Relaxed structures from a DFT study of Rh on Ta's site at the 1/2⟨111⟩ screw dislocation in Ta (Im-3m)

They can include metastable forms and reference structures, such as a clean host or a free molecule. Learned potentials proposed many of the starting structures, and made any amorphous part.

The defect in the dipole's cell (RhTa404), relaxed in PBEsol with the first 222 atoms held:
405
Lattice="20.1175 -20.9409 1.3583 20.1175 20.9409 -1.3583 0 0 8.5265" pbc="T T T"
Ta 20.804 17.443 -1.094
Ta 11.43 10.471 -0.601
Ta 15.443 8.143 -0.408
Ta 23.48 12.792 -0.355
Ta 19.458 5.823 -0.274
Ta 19.456 10.471 -0.34
Ta 19.46 15.12 -0.248
Ta 6.075 5.815 -0.018
Ta 15.485 -1.178 0.117
Ta 10.098 3.543 0.249
Ta 4.705 -1.177 0.336
Ta 10.095 8.146 0.263
Ta 11.452 -3.509 0.509
Ta 14.115 5.815 0.529
Ta 14.104 10.471 0.475
Ta 26.17 12.791 0.496
Ta 11.443 -8.153 0.598
Ta 18.118 8.146 0.607
Ta 22.138 10.472 0.596
Ta 18.118 12.797 0.62
Ta 8.746 1.156 0.714
Ta 4.737 3.485 0.741
Ta 22.138 15.115 0.682
Ta 18.129 3.491 0.756
Ta 7.401 -5.836 0.891
Ta 14.124 1.143 0.868
Ta 18.154 -1.172 1.024
Ta 8.749 5.826 1.104
Ta 18.168 -5.827 1.238
Ta 3.366 -3.504 1.169
Ta 7.351 -1.213 1.179
Ta 22.187 -12.796 1.279
Ta 18.167 -10.471 1.303
Ta 22.187 -8.145 1.292
Ta 14.141 -3.52 1.258
Ta 26.201 -10.47 1.424
Ta 14.135 -8.151 1.41
Ta 12.771 8.145 1.365
Ta 3.385 1.16 1.489
Ta 12.771 3.489 1.484
Ta 16.779 10.472 1.513
Ta 10.095 -5.832 1.634
Ta 10.096 -1.192 1.639
Ta 16.785 5.818 1.579
Ta 20.797 8.15 1.568
Ta 20.796 12.794 1.581
Ta 24.825 15.109 1.56
Ta 20.804 17.443 1.748
Ta 16.803 1.158 1.829
Ta 7.421 3.49 1.853
Ta 6.049 -3.521 2.023
Ta 20.845 -15.119 2.147
Ta 16.823 -3.507 2.117
Ta 12.84 -1.213 2.105
Ta 20.849 -10.471 2.239
Ta 20.847 -5.822 2.173
Ta 11.442 5.825 2.249
Ta 11.43 10.471 2.241
Ta 24.862 -12.799 2.291
Ta 16.826 -8.151 2.261
Ta 2.035 -1.172 2.281
Ta 12.789 -5.837 2.379
Ta 6.066 1.143 2.444
Ta 15.443 8.143 2.435
Ta 28.875 -10.47 2.5
Ta 19.456 10.471 2.502
Ta 23.48 12.792 2.488
Ta 11.444 1.152 2.59
Ta 15.453 3.483 2.594
Ta 19.458 5.823 2.568
Ta 19.46 15.12 2.594
Ta 8.746 -8.153 2.663
Ta 8.739 -3.509 2.764
Ta 6.075 5.815 2.825
Ta 19.502 -3.498 3.03
Ta 15.485 -1.178 2.959
Ta 23.519 -15.124 3.134
Ta 10.098 3.543 3.091
Ta 10.095 8.146 3.105
Ta 19.509 -12.793 3.16
Ta 23.526 -10.471 3.228
Ta 19.508 -8.149 3.173
Ta 15.482 -5.833 3.197
Ta 4.705 -1.177 3.178
Ta 14.104 10.471 3.317
Ta 26.17 12.791 3.339
Ta 27.534 -12.796 3.361
Ta 11.443 -8.153 3.44
Ta 11.452 -3.509 3.352
Ta 14.115 5.815 3.371
Ta 18.118 8.146 3.449
Ta 22.138 10.472 3.438
Ta 18.118 12.796 3.462
Ta 22.138 15.115 3.524
Ta 8.746 1.156 3.556
Ta 4.737 3.485 3.583
Ta 18.129 3.491 3.598
Ta 7.401 -5.836 3.733
Ta 14.124 1.143 3.71
Ta 22.175 -17.45 3.944
Ta 18.154 -1.172 3.866
Ta 8.749 5.826 3.946
Ta 3.366 -3.504 4.011
Ta 7.351 -1.213 4.021
Ta 22.187 -12.796 4.121
Ta 18.167 -10.471 4.145
Ta 22.187 -8.145 4.134
Ta 18.168 -5.827 4.08
Ta 14.141 -3.52 4.1
Ta 12.771 8.145 4.207
Ta 26.201 -10.47 4.266
Ta 14.135 -8.151 4.252
Ta 3.385 1.16 4.331
Ta 12.771 3.489 4.326
Ta 16.785 5.818 4.422
Ta 20.797 8.15 4.41
Ta 16.779 10.472 4.355
Ta 20.796 12.794 4.423
Ta 24.825 15.109 4.402
Ta 10.095 -5.832 4.476
Ta 10.096 -1.192 4.481
Ta 20.804 17.443 4.59
Ta 16.803 1.158 4.671
Ta 7.421 3.49 4.695
Ta 6.049 -3.521 4.865
Ta 12.84 -1.213 4.947
Ta 20.845 -15.119 4.989
Ta 20.846 -5.822 5.015
Ta 16.823 -3.507 4.959
Ta 24.862 -12.799 5.134
Ta 20.849 -10.471 5.081
Ta 16.826 -8.151 5.103
Ta 2.035 -1.172 5.123
Ta 11.441 5.825 5.091
Ta 11.43 10.471 5.083
Ta 12.789 -5.837 5.221
Ta 28.875 -10.47 5.342
Ta 6.066 1.143 5.286
Ta 15.443 8.143 5.277
Ta 19.456 10.471 5.344
Ta 23.48 12.792 5.33
Ta 11.444 1.152 5.432
Ta 15.453 3.483 5.436
Ta 19.458 5.823 5.41
Ta 19.46 15.12 5.436
Ta 8.746 -8.153 5.505
Ta 8.739 -3.509 5.606
Ta 6.075 5.815 5.667
Ta 15.485 -1.178 5.801
Ta 19.502 -3.498 5.872
Ta 10.098 3.543 5.934
Ta 10.094 8.146 5.947
Ta 23.519 -15.124 5.976
Ta 19.509 -12.793 6.002
Ta 19.508 -8.149 6.015
Ta 15.482 -5.833 6.039
Ta 4.705 -1.177 6.02
Ta 23.526 -10.471 6.07
Ta 27.534 -12.796 6.204
Ta 11.452 -3.509 6.194
Ta 14.115 5.815 6.213
Ta 14.104 10.471 6.159
Ta 26.17 12.791 6.181
Ta 11.443 -8.153 6.282
Ta 18.118 8.146 6.291
Ta 22.138 10.472 6.28
Ta 18.118 12.796 6.304
Ta 8.746 1.156 6.398
Ta 4.736 3.485 6.425
Ta 18.129 3.491 6.441
Ta 22.138 15.115 6.365
Ta 7.401 -5.836 6.575
Ta 14.124 1.143 6.553
Ta 18.154 -1.172 6.708
Ta 22.175 -17.45 6.786
Ta 8.749 5.826 6.788
Ta 18.168 -5.827 6.922
Ta 3.366 -3.504 6.854
Ta 14.141 -3.52 6.942
Ta 7.351 -1.213 6.863
Ta 22.187 -12.796 6.963
Ta 18.167 -10.471 6.987
Ta 22.187 -8.145 6.976
Ta 12.771 8.145 7.049
Ta 26.201 -10.47 7.108
Ta 14.135 -8.151 7.094
Ta 3.385 1.16 7.173
Ta 12.771 3.489 7.168
Ta 16.779 10.472 7.197
Ta 24.825 15.109 7.244
Ta 10.095 -5.832 7.318
Ta 10.096 -1.192 7.323
Ta 16.785 5.818 7.263
Ta 20.797 8.15 7.252
Ta 20.796 12.794 7.264
Ta 16.803 1.158 7.513
Ta 7.421 3.49 7.536
Ta 6.049 -3.521 7.707
Ta 20.845 -15.119 7.831
Ta 16.823 -3.507 7.802
Ta 12.839 -1.213 7.789
Ta 20.849 -10.471 7.924
Ta 16.826 -8.151 7.946
Ta 20.847 -5.822 7.858
Ta 11.442 5.825 7.933
Ta 24.862 -12.799 7.976
Ta 2.035 -1.172 7.965
Ta 12.789 -5.837 8.063
Ta 6.066 1.143 8.128
Ta 28.875 -10.47 8.185
Ta 8.746 -8.153 8.347
Ta 11.444 1.152 8.274
Ta 15.453 3.483 8.277
Ta 8.739 -3.509 8.448
Ta 19.502 -3.498 8.715
Ta 23.519 -15.124 8.819
Ta 19.508 -12.793 8.845
Ta 23.526 -10.471 8.913
Ta 19.508 -8.149 8.858
Ta 15.482 -5.833 8.882
Ta 27.534 -12.796 9.046
Ta 22.175 -17.45 9.629
Ta 27.518 10.468 -0.532
Ta 23.484 8.148 -0.363
Ta 15.442 12.802 -0.394
Ta 23.489 3.506 -0.216
Ta 19.478 1.165 -0.065
Ta 34.232 3.501 -0.121
Ta 19.476 19.778 -0.009
Rh 30.208 1.253 0.261
Ta 30.211 5.81 0.265
Ta 27.547 -3.474 0.406
Ta 36.913 -1.157 0.409
Ta 27.536 -8.14 0.534
Ta 26.176 8.146 0.485
Ta 26.19 3.5 0.638
Ta 32.894 1.216 0.712
Ta 22.142 5.826 0.661
Ta 31.555 -5.817 0.796
Ta 18.126 17.455 0.795
Ta 22.156 1.172 0.876
Ta 26.202 -1.133 1.023
Ta 32.899 5.825 1.01
Ta 22.179 -3.488 1.144
Ta 18.163 -15.116 1.217
Ta 35.559 -3.478 1.16
Ta 31.539 -1.127 1.172
Ta 28.864 8.147 1.3
Ta 14.13 -12.795 1.405
Ta 26.194 -5.809 1.367
Ta 28.885 3.487 1.367
Ta 12.77 12.798 1.379
Ta 24.829 5.829 1.54
Ta 24.826 10.469 1.479
Ta 10.094 -10.473 1.628
Ta 30.211 -8.141 1.636
Ta 35.59 1.182 1.557
Ta 16.786 15.126 1.607
Ta 30.218 -3.518 1.652
Ta 20.806 3.499 1.711
Ta 24.822 1.177 1.778
Ta 20.828 -19.777 1.907
Ta 34.229 -5.812 1.917
Ta 20.832 -1.164 1.964
Ta 31.571 3.518 2.008
Ta 16.816 -17.438 2.086
Ta 24.86 -3.478 2.146
Ta 31.558 8.145 2.08
Ta 28.849 -1.147 2.16
Ta 16.822 -12.795 2.254
Ta 24.864 -8.141 2.307
Ta 34.224 -1.132 2.287
Ta 27.517 10.47 2.31
Ta 12.787 -10.474 2.431
Ta 27.522 5.82 2.353
Ta 15.443 12.8 2.449
Ta 28.866 -5.816 2.491
Ta 38.266 1.173 2.459
Ta 23.482 8.15 2.478
Ta 23.486 3.507 2.625
Ta 27.434 1.207 2.654
Ta 34.25 3.514 2.717
Ta 19.479 1.164 2.777
Ta 19.477 19.777 2.832
Ta 32.885 -3.485 2.893
Ta 23.506 -1.157 2.915
Ta 19.499 -17.443 2.993
Ta 30.207 1.196 3.047
Ta 30.206 5.822 3.108
Ta 15.476 -15.113 3.181
Ta 23.522 -5.816 3.161
Ta 36.914 -1.155 3.247
Ta 15.479 -10.473 3.263
Ta 27.537 -3.483 3.259
Ta 26.174 8.146 3.328
Ta 27.536 -8.142 3.376
Ta 32.945 1.214 3.545
Ta 26.167 3.521 3.484
Ta 22.14 5.827 3.502
Ta 31.556 -5.818 3.636
Ta 18.128 17.452 3.639
Ta 22.15 1.174 3.721
Ta 26.187 -1.14 3.876
Ta 32.903 5.835 3.861
Ta 22.179 -3.488 3.986
Ta 35.567 -3.481 4
Ta 31.543 -1.135 4.01
Ta 18.164 -15.115 4.058
Ta 28.866 8.15 4.139
Ta 14.134 -12.792 4.247
Ta 26.194 -5.811 4.21
Ta 28.864 3.495 4.212
Ta 12.769 12.799 4.221
Ta 24.826 10.469 4.32
Ta 35.605 1.178 4.401
Ta 24.825 5.83 4.385
Ta 16.785 15.126 4.45
Ta 10.094 -10.474 4.469
Ta 30.211 -8.142 4.478
Ta 30.208 -3.533 4.493
Ta 24.817 1.18 4.628
Ta 20.802 3.5 4.554
Ta 20.828 -19.778 4.749
Ta 34.229 -5.812 4.76
Ta 20.828 -1.165 4.807
Ta 31.559 3.494 4.838
Ta 16.824 -17.435 4.929
Ta 31.558 8.15 4.924
Ta 24.855 -3.48 4.989
Ta 28.878 -1.13 5.002
Ta 16.825 -12.791 5.096
Ta 24.863 -8.142 5.149
Ta 34.235 -1.142 5.135
Ta 27.519 5.835 5.193
Ta 27.518 10.47 5.152
Ta 12.789 -10.471 5.274
Ta 28.866 -5.817 5.335
Ta 38.272 1.173 5.297
Ta 23.481 8.152 5.321
Ta 15.442 12.801 5.291
Ta 27.477 1.213 5.495
Ta 23.48 3.508 5.467
Ta 19.478 1.164 5.62
Ta 34.257 3.523 5.559
Ta 32.884 -3.486 5.728
Ta 19.473 19.777 5.675
Ta 19.503 -17.441 5.835
Ta 23.508 -1.154 5.759
Ta 30.216 5.822 5.948
Ta 15.481 -15.111 6.023
Ta 23.521 -5.816 6.004
Ta 30.214 1.196 5.994
Ta 15.48 -10.472 6.105
Ta 27.535 -3.484 6.094
Ta 36.917 -1.159 6.09
Ta 27.535 -8.143 6.219
Ta 26.172 8.149 6.17
Ta 26.172 3.512 6.325
Ta 22.14 5.827 6.346
Ta 32.988 1.208 6.385
Ta 31.555 -5.817 6.481
Ta 18.127 17.452 6.48
Ta 22.157 1.174 6.559
Ta 26.197 -1.133 6.723
Ta 32.901 5.82 6.701
Ta 22.181 -3.486 6.828
Ta 35.562 -3.48 6.844
Ta 18.165 -15.115 6.902
Ta 31.571 -1.152 6.853
Ta 28.851 3.517 7.043
Ta 28.864 8.145 6.982
Ta 14.132 -12.795 7.089
Ta 26.193 -5.812 7.053
Ta 12.769 12.801 7.064
Ta 35.6 1.175 7.249
Ta 24.829 5.828 7.227
Ta 24.826 10.469 7.163
Ta 10.094 -10.474 7.314
Ta 30.212 -8.141 7.32
Ta 30.198 -3.519 7.333
Ta 16.784 15.128 7.291
Ta 20.806 3.499 7.396
Ta 24.831 1.182 7.471
Ta 20.827 -19.778 7.592
Ta 34.228 -5.81 7.604
Ta 20.83 -1.163 7.648
Ta 31.536 3.486 7.685
Ta 16.819 -17.436 7.771
Ta 24.862 -3.477 7.829
Ta 28.881 -1.125 7.841
Ta 31.559 8.147 7.762
Ta 16.823 -12.793 7.939
Ta 24.864 -8.14 7.991
Ta 34.218 -1.134 7.988
Ta 27.523 5.824 8.045
Ta 12.789 -10.472 8.116
Ta 38.266 1.172 8.142
Ta 28.867 -5.817 8.176
Ta 27.524 1.214 8.327
Ta 32.873 -3.476 8.581
Ta 23.509 -1.156 8.597
Ta 19.499 -17.442 8.678
Ta 23.523 -5.814 8.846
Ta 15.475 -15.113 8.867
Ta 15.48 -10.472 8.947

The defect in the dipole's cell (RhTa404), relaxed in PBEsol with the first 222 atoms held:
405
Lattice="20.1175 -20.9409 1.3583 20.1175 20.9409 -1.3583 0 0 8.5265" pbc="T T T"
Ta 11.43 10.471 -0.601
Ta 15.443 8.143 -0.408
Ta 23.479 8.151 -0.363
Ta 23.48 12.792 -0.355
Ta 19.458 5.823 -0.274
Ta 19.456 10.471 -0.34
Ta 19.476 1.164 -0.065
Ta 6.075 5.815 -0.018
Ta 15.485 -1.178 0.117
Ta 10.098 3.543 0.249
Ta 4.705 -1.177 0.336
Ta 10.095 8.146 0.263
Ta 11.452 -3.509 0.509
Ta 14.115 5.815 0.529
Ta 14.104 10.471 0.475
Ta 26.17 12.791 0.496
Ta 11.443 -8.153 0.598
Ta 18.118 8.146 0.607
Ta 22.138 10.472 0.596
Ta 8.746 1.156 0.714
Ta 4.737 3.485 0.741
Ta 22.137 5.828 0.661
Ta 22.138 15.115 0.682
Ta 18.129 3.491 0.756
Ta 7.401 -5.836 0.891
Ta 14.124 1.143 0.868
Ta 18.154 -1.172 1.024
Ta 22.176 -3.49 1.143
Ta 8.749 5.826 1.104
Ta 18.168 -5.827 1.238
Ta 3.366 -3.504 1.169
Ta 7.351 -1.213 1.179
Ta 22.187 -12.796 1.279
Ta 22.187 -8.145 1.292
Ta 14.141 -3.52 1.258
Ta 26.201 -10.47 1.424
Ta 14.135 -8.151 1.41
Ta 12.771 8.145 1.365
Ta 12.771 3.489 1.484
Ta 16.779 10.472 1.513
Ta 24.824 10.471 1.48
Ta 10.095 -5.832 1.634
Ta 10.096 -1.192 1.639
Ta 16.785 5.818 1.579
Ta 20.797 8.15 1.568
Ta 20.796 12.794 1.581
Ta 24.825 15.109 1.56
Ta 20.803 3.499 1.711
Ta 16.803 1.158 1.829
Ta 7.421 3.49 1.853
Ta 6.049 -3.521 2.023
Ta 20.829 -1.164 1.964
Ta 16.823 -3.507 2.117
Ta 12.84 -1.213 2.105
Ta 20.849 -10.471 2.239
Ta 20.847 -5.822 2.173
Ta 11.442 5.825 2.249
Ta 11.43 10.471 2.241
Ta 24.862 -12.799 2.291
Ta 16.826 -8.151 2.261
Ta 24.862 -8.143 2.306
Ta 12.789 -5.837 2.379
Ta 6.066 1.143 2.444
Ta 15.443 8.143 2.435
Ta 28.875 -10.47 2.5
Ta 23.479 8.151 2.48
Ta 19.456 10.471 2.502
Ta 23.48 12.792 2.488
Ta 11.444 1.152 2.59
Ta 15.453 3.483 2.594
Ta 19.458 5.823 2.568
Ta 8.746 -8.153 2.663
Ta 8.739 -3.509 2.764
Ta 19.476 1.164 2.777
Ta 6.075 5.815 2.825
Ta 19.502 -3.498 3.03
Ta 15.485 -1.178 2.959
Ta 23.519 -15.124 3.134
Ta 10.098 3.543 3.091
Ta 10.095 8.146 3.105
Ta 23.526 -10.471 3.228
Ta 19.508 -8.149 3.173
Ta 15.482 -5.833 3.197
Ta 23.52 -5.817 3.162
Ta 4.705 -1.177 3.178
Ta 14.104 10.471 3.317
Ta 26.17 12.791 3.339
Ta 27.534 -12.796 3.361
Ta 11.443 -8.153 3.44
Ta 11.452 -3.509 3.352
Ta 14.115 5.815 3.371
Ta 18.118 8.146 3.449
Ta 22.138 10.472 3.438
Ta 22.137 5.828 3.503
Ta 22.138 15.115 3.524
Ta 8.746 1.156 3.556
Ta 4.737 3.485 3.583
Ta 18.129 3.491 3.598
Ta 7.401 -5.836 3.733
Ta 14.124 1.143 3.71
Ta 18.154 -1.172 3.866
Ta 8.749 5.826 3.946
Ta 3.366 -3.504 4.011
Ta 22.176 -3.49 3.985
Ta 7.351 -1.213 4.021
Ta 22.187 -12.796 4.121
Ta 22.187 -8.145 4.134
Ta 18.168 -5.827 4.08
Ta 14.141 -3.52 4.1
Ta 12.771 8.145 4.207
Ta 26.201 -10.47 4.266
Ta 14.135 -8.151 4.252
Ta 12.771 3.489 4.326
Ta 24.824 10.471 4.322
Ta 16.785 5.818 4.422
Ta 20.797 8.15 4.41
Ta 16.779 10.472 4.355
Ta 20.796 12.794 4.423
Ta 24.825 15.109 4.402
Ta 10.095 -5.832 4.476
Ta 10.096 -1.192 4.481
Ta 20.803 3.499 4.553
Ta 16.803 1.158 4.671
Ta 7.421 3.49 4.695
Ta 20.829 -1.164 4.806
Ta 6.049 -3.521 4.865
Ta 12.84 -1.213 4.947
Ta 20.846 -5.822 5.015
Ta 16.823 -3.507 4.959
Ta 24.862 -12.799 5.134
Ta 20.849 -10.471 5.081
Ta 16.826 -8.151 5.103
Ta 24.862 -8.143 5.149
Ta 11.441 5.825 5.091
Ta 11.43 10.471 5.083
Ta 12.789 -5.837 5.221
Ta 28.875 -10.47 5.342
Ta 6.066 1.143 5.286
Ta 15.443 8.143 5.277
Ta 23.479 8.151 5.322
Ta 19.456 10.471 5.344
Ta 23.48 12.792 5.33
Ta 11.444 1.152 5.432
Ta 15.453 3.483 5.436
Ta 19.458 5.823 5.41
Ta 8.746 -8.153 5.505
Ta 8.739 -3.509 5.606
Ta 19.476 1.164 5.619
Ta 6.075 5.815 5.667
Ta 15.485 -1.178 5.801
Ta 19.502 -3.498 5.872
Ta 10.098 3.543 5.934
Ta 10.094 8.146 5.947
Ta 23.519 -15.124 5.976
Ta 19.508 -8.149 6.015
Ta 15.482 -5.833 6.039
Ta 23.52 -5.817 6.004
Ta 4.705 -1.177 6.02
Ta 23.526 -10.471 6.07
Ta 27.534 -12.796 6.204
Ta 11.452 -3.509 6.194
Ta 14.115 5.815 6.213
Ta 14.104 10.471 6.159
Ta 26.17 12.791 6.181
Ta 11.443 -8.153 6.282
Ta 22.137 5.828 6.345
Ta 18.118 8.146 6.291
Ta 22.138 10.472 6.28
Ta 8.746 1.156 6.398
Ta 4.736 3.485 6.425
Ta 18.129 3.491 6.441
Ta 22.138 15.115 6.365
Ta 7.401 -5.836 6.575
Ta 14.124 1.143 6.553
Ta 18.154 -1.172 6.708
Ta 22.176 -3.49 6.827
Ta 8.749 5.826 6.788
Ta 18.168 -5.827 6.922
Ta 3.366 -3.504 6.854
Ta 14.141 -3.52 6.942
Ta 7.351 -1.213 6.863
Ta 22.187 -12.796 6.963
Ta 22.187 -8.145 6.976
Ta 12.771 8.145 7.049
Ta 26.201 -10.47 7.108
Ta 14.135 -8.151 7.094
Ta 12.771 3.489 7.168
Ta 16.779 10.472 7.197
Ta 24.824 10.471 7.163
Ta 24.825 15.109 7.244
Ta 10.095 -5.832 7.318
Ta 10.096 -1.192 7.323
Ta 16.785 5.818 7.263
Ta 20.797 8.15 7.252
Ta 20.796 12.794 7.264
Ta 20.803 3.499 7.395
Ta 16.803 1.158 7.513
Ta 7.421 3.49 7.536
Ta 20.829 -1.164 7.649
Ta 6.049 -3.521 7.707
Ta 16.823 -3.507 7.802
Ta 12.839 -1.213 7.789
Ta 20.849 -10.471 7.924
Ta 16.826 -8.151 7.946
Ta 20.847 -5.822 7.858
Ta 11.442 5.825 7.933
Ta 24.862 -12.799 7.976
Ta 24.862 -8.143 7.991
Ta 12.789 -5.837 8.063
Ta 6.066 1.143 8.128
Ta 28.875 -10.47 8.185
Ta 8.746 -8.153 8.347
Ta 11.444 1.152 8.274
Ta 15.453 3.483 8.277
Ta 8.739 -3.509 8.448
Ta 19.502 -3.498 8.715
Ta 23.519 -15.124 8.819
Ta 23.52 -5.817 8.846
Ta 23.526 -10.471 8.913
Ta 19.508 -8.149 8.858
Ta 15.482 -5.833 8.882
Ta 27.534 -12.796 9.046
Ta 20.802 17.445 -1.095
Ta 27.517 10.47 -0.532
Ta 15.442 12.803 -0.392
Ta 23.487 3.506 -0.218
Ta 19.458 15.123 -0.247
Ta 34.245 3.51 -0.114
Ta 19.475 19.778 -0.009
Ta 30.292 1.215 0.261
Ta 30.218 5.82 0.26
Ta 27.548 -3.477 0.416
Ta 36.905 -1.149 0.408
Ta 27.536 -8.141 0.534
Ta 26.173 8.148 0.488
Ta 26.176 3.516 0.64
Ta 18.117 12.799 0.621
Rh 33.028 1.257 0.722
Ta 31.558 -5.814 0.796
Ta 18.122 17.456 0.799
Ta 22.155 1.172 0.875
Ta 26.197 -1.136 1.028
Ta 32.905 5.819 1.009
Ta 18.161 -15.117 1.218
Ta 35.562 -3.47 1.164
Ta 31.619 -1.096 1.176
Ta 18.167 -10.473 1.304
Ta 28.867 8.151 1.297
Ta 14.134 -12.791 1.402
Ta 26.196 -5.809 1.37
Ta 28.876 3.502 1.386
Ta 12.771 12.8 1.379
Ta 3.384 1.161 1.488
Ta 24.826 5.832 1.542
Ta 10.096 -10.472 1.627
Ta 30.213 -8.141 1.636
Ta 30.23 -3.511 1.644
Ta 35.584 1.174 1.552
Ta 16.785 15.126 1.609
Ta 20.8 17.445 1.746
Ta 24.823 1.178 1.781
Ta 20.826 -19.778 1.905
Ta 34.231 -5.808 1.919
Ta 31.586 3.488 1.968
Ta 16.804 -17.447 2.087
Ta 20.841 -15.122 2.147
Ta 24.859 -3.48 2.146
Ta 28.891 -1.134 2.138
Ta 31.559 8.149 2.077
Ta 16.822 -12.794 2.256
Ta 2.034 -1.171 2.28
Ta 34.249 -1.14 2.313
Ta 27.517 10.47 2.311
Ta 12.79 -10.473 2.43
Ta 27.522 5.833 2.359
Ta 15.442 12.8 2.45
Ta 28.871 -5.812 2.49
Ta 38.263 1.173 2.459
Ta 27.454 1.213 2.643
Ta 23.483 3.508 2.623
Ta 19.459 15.121 2.595
Ta 34.265 3.527 2.731
Ta 19.472 19.778 2.832
Ta 32.888 -3.474 2.886
Ta 23.504 -1.159 2.912
Ta 19.496 -17.445 2.993
Ta 30.17 1.197 3.124
Ta 30.214 5.824 3.101
Ta 15.475 -15.117 3.176
Ta 19.507 -12.796 3.161
Ta 36.906 -1.149 3.247
Ta 15.48 -10.473 3.261
Ta 27.543 -3.481 3.253
Ta 26.171 8.15 3.329
Ta 27.536 -8.14 3.375
Ta 32.925 1.208 3.518
Ta 26.165 3.522 3.485
Ta 18.117 12.798 3.463
Ta 31.557 -5.822 3.635
Ta 18.125 17.455 3.643
Ta 22.153 1.172 3.718
Ta 32.901 5.822 3.848
Ta 22.172 -17.451 3.943
Ta 26.181 -1.145 3.872
Ta 35.569 -3.485 4.012
Ta 31.555 -1.149 4.009
Ta 18.161 -15.12 4.06
Ta 18.166 -10.474 4.146
Ta 28.866 8.151 4.14
Ta 14.133 -12.798 4.246
Ta 26.192 -5.814 4.21
Ta 28.852 3.518 4.235
Ta 12.77 12.797 4.222
Ta 3.384 1.16 4.329
Ta 35.572 1.176 4.392
Ta 24.823 5.833 4.385
Ta 10.094 -10.47 4.469
Ta 30.211 -8.146 4.477
Ta 30.209 -3.54 4.489
Ta 16.785 15.129 4.451
Ta 24.822 1.178 4.627
Ta 20.799 17.444 4.589
Ta 20.825 -19.778 4.749
Ta 34.229 -5.814 4.758
Ta 31.566 3.491 4.82
Ta 16.811 -17.446 4.929
Ta 31.561 8.148 4.916
Ta 20.842 -15.122 4.989
Ta 24.854 -3.482 4.989
Ta 28.858 -1.151 4.987
Ta 16.823 -12.794 5.1
Ta 2.034 -1.172 5.123
Ta 34.223 -1.134 5.139
Ta 27.516 5.835 5.204
Ta 27.517 10.47 5.152
Ta 12.788 -10.475 5.272
Ta 28.864 -5.823 5.331
Ta 38.269 1.17 5.3
Ta 15.442 12.801 5.293
Ta 19.459 15.121 5.438
Ta 27.469 1.213 5.482
Ta 23.481 3.508 5.467
Ta 34.242 3.497 5.573
Ta 32.891 -3.496 5.726
Ta 19.469 19.781 5.673
Ta 19.496 -17.445 5.836
Ta 23.503 -1.157 5.756
Ta 30.208 5.833 5.939
Ta 15.479 -15.109 6.024
Ta 19.508 -12.794 6.003
Ta 30.216 1.184 5.954
Ta 15.481 -10.471 6.104
Ta 27.533 -3.486 6.098
Ta 36.905 -1.154 6.095
Ta 27.535 -8.142 6.218
Ta 26.171 8.151 6.173
Ta 26.168 3.519 6.327
Ta 18.118 12.798 6.305
Ta 32.934 1.192 6.45
Ta 31.558 -5.826 6.477
Ta 18.125 17.455 6.482
Ta 22.155 1.172 6.56
Ta 26.191 -1.138 6.716
Ta 32.905 5.819 6.697
Ta 22.174 -17.45 6.785
Ta 35.563 -3.476 6.849
Ta 31.542 -1.194 6.839
Ta 18.162 -15.117 6.901
Ta 18.166 -10.473 6.989
Ta 28.863 8.153 6.983
Ta 14.133 -12.794 7.087
Ta 26.191 -5.811 7.054
Ta 28.869 3.504 7.075
Ta 12.771 12.8 7.065
Ta 3.382 1.159 7.172
Ta 35.608 1.183 7.234
Ta 24.826 5.831 7.228
Ta 10.095 -10.47 7.312
Ta 30.212 -8.144 7.321
Ta 30.203 -3.552 7.329
Ta 16.785 15.13 7.295
Ta 24.835 1.179 7.468
Ta 20.826 -19.777 7.589
Ta 34.23 -5.809 7.604
Ta 31.572 3.516 7.645
Ta 16.808 -17.44 7.772
Ta 20.842 -15.122 7.832
Ta 24.859 -3.479 7.832
Ta 28.89 -1.131 7.837
Ta 31.559 8.145 7.76
Ta 16.822 -12.795 7.939
Ta 2.032 -1.171 7.965
Ta 34.231 -1.114 7.991
Ta 27.523 5.833 8.044
Ta 12.789 -10.475 8.115
Ta 38.26 1.171 8.149
Ta 28.864 -5.822 8.177
Ta 27.504 1.216 8.327
Ta 32.89 -3.466 8.575
Ta 23.509 -1.156 8.595
Ta 19.493 -17.444 8.677
Ta 19.507 -12.795 8.846
Ta 15.476 -15.114 8.865
Ta 15.481 -10.472 8.946
Ta 22.171 -17.451 9.628
